Relaxed surfaces of NaGaO2 (Pna21)

Miller indices refer to the conventional cell with roughly a = 5.5 Å, b = 7.2 Å, c = 5.3 Å. A slab's termination, or an adsorbate's site, needn't be the most stable one. Unless it was free, the lattice is the bulk crystal's, which may come from another functional.

A (120) slab (16 Ga, 16 Na and 32 O atoms), relaxed in r2SCAN+rVV10:
64
Lattice="5.247 0 0 0 13.1066 0 0 0 25.541" pbc="T T F"
O 1.896 10.773 7.382
Na 0.02 4.16 7.628
Na 5.138 0.993 7.663
O 2.102 1.358 7.651
O 1.99 7.322 7.897
O 2.194 4.329 8.111
Ga 0.344 10.772 8.096
Ga 0.272 7.531 8.181
O 4.56 6.111 8.617
O 4.9 9.144 8.628
Na 2.585 12.554 8.56
Ga 2.578 2.63 8.786
Ga 2.712 5.885 8.814
Na 2.728 9.265 8.759
O 4.767 12.138 8.92
O 4.436 2.696 9.111
O 1.828 2.448 10.491
O 2.275 6.021 10.615
Ga 0.012 2.374 10.709
O 1.828 11.922 10.745
Ga 0.01 12.247 10.73
Na 5.237 5.543 10.761
Na 0.006 9.009 10.913
O 2.289 8.996 11.043
O 4.832 0.744 11.49
O 4.467 10.916 11.711
Na 2.535 0.768 11.783
Na 2.574 4.056 11.775
Ga 2.705 7.368 11.803
Ga 2.643 10.661 11.804
O 4.805 3.693 11.958
O 4.531 7.281 12.109
O 1.907 7.054 13.432
O 2.181 10.642 13.583
Ga 0.02 3.675 13.737
Ga 0.082 6.967 13.738
Na 5.159 0.461 13.758
O 1.844 3.42 13.83
Na 5.197 10.28 13.766
O 2.209 0.485 14.051
O 4.913 5.34 14.498
Na 2.629 5.326 14.628
Ga 2.634 2.088 14.811
O 4.451 2.414 14.796
Na 2.613 8.792 14.78
Ga 2.635 11.962 14.832
O 4.899 8.314 14.926
O 4.451 11.887 15.05
O 1.812 11.64 16.43
O 2.144 2.198 16.621
Ga 0.088 8.45 16.727
Na 0.104 5.071 16.782
Ga 5.202 11.705 16.755
O 2.277 5.191 16.913
O 1.936 8.224 16.924
Na 5.209 1.782 16.981
Ga 2.968 3.564 17.445
Ga 2.895 6.804 17.36
O 4.818 10.007 17.431
O 4.613 7.014 17.644
Na 2.515 0.236 17.878
Na 2.644 10.176 17.913
O 4.725 12.978 17.89
O 4.519 3.562 18.159

A (120) slab (24 Ga, 24 Na and 48 O atoms), relaxed in r2SCAN+rVV10 with the first 32 atoms held:
96
Lattice="5.247 0 0 0 13.1066 0 0 0 31.5591" pbc="T T F"
O 1.885 6.994 13.428
O 2.258 10.602 13.628
Na 5.217 0.425 13.702
Ga 0.059 3.693 13.709
Ga 0.059 6.962 13.722
Na 5.217 10.235 13.732
O 1.885 3.436 13.856
O 2.258 0.474 14.08
O 4.881 5.328 14.47
O 4.508 2.366 14.694
Ga 2.682 2.109 14.841
Na 2.594 5.378 14.848
Na 2.594 8.674 14.818
Ga 2.682 11.947 14.828
O 4.881 8.307 14.922
O 4.508 11.915 15.122
O 1.885 11.568 16.437
O 2.258 2.069 16.637
Na 5.217 1.702 16.741
Na 5.217 4.998 16.711
Ga 0.059 8.267 16.718
Ga 0.059 11.535 16.731
O 1.885 8.01 16.865
O 2.258 5.048 17.09
O 4.881 9.902 17.479
O 4.508 6.94 17.703
Na 2.594 0.141 17.827
Ga 2.682 3.414 17.837
Ga 2.682 6.683 17.85
Na 2.594 9.952 17.857
O 4.881 12.881 17.931
O 4.508 3.382 18.131
O 1.925 10.774 7.4
Na 0.043 4.164 7.615
Na 5.165 0.992 7.663
O 2.129 1.35 7.668
O 2.002 7.322 7.877
O 2.22 4.327 8.092
Ga 0.362 10.767 8.088
Ga 0.284 7.529 8.161
O 4.572 6.113 8.6
O 4.91 9.142 8.611
Na 2.609 12.553 8.588
Ga 2.611 2.636 8.787
Ga 2.724 5.885 8.8
Na 2.738 9.25 8.769
O 4.796 12.132 8.924
O 4.472 2.697 9.093
O 1.871 2.477 10.498
O 2.279 6.038 10.594
Ga 0.051 2.395 10.693
Ga 0.037 12.258 10.729
Na 0.002 5.569 10.752
O 1.856 11.942 10.792
Na 0.002 9.017 10.892
O 2.282 9.005 11.065
O 4.864 0.76 11.47
O 4.49 10.933 11.723
Na 2.577 0.808 11.801
Na 2.604 4.097 11.815
Ga 2.69 7.362 11.814
Ga 2.666 10.659 11.824
O 4.849 3.718 11.929
O 4.519 7.307 12.096
O 1.896 3.069 19.463
O 2.226 6.658 19.63
Ga 0.067 3.014 19.745
Na 5.228 6.279 19.744
Ga 0.043 12.824 19.735
Na 5.201 9.568 19.758
O 1.867 12.55 19.836
O 2.24 9.616 20.089
O 4.905 1.371 20.494
Na 2.625 1.359 20.667
Na 2.625 4.807 20.808
Ga 2.661 11.225 20.831
O 4.479 11.541 20.767
Ga 2.675 7.981 20.866
O 4.903 4.338 20.965
O 4.494 7.899 21.061
O 1.848 7.68 22.466
O 2.173 11.35 22.635
Na 0.114 1.126 22.79
Ga 0.1 4.491 22.759
Ga 5.234 7.74 22.772
O 2.286 1.234 22.948
O 1.948 4.263 22.959
Na 5.232 10.93 22.971
Ga 2.907 2.847 23.399
O 4.844 6.049 23.467
Ga 2.985 12.716 23.471
O 4.625 3.054 23.682
Na 2.667 6.212 23.945
O 4.752 9.026 23.891
Na 2.542 9.384 23.896
O 4.549 12.709 24.159
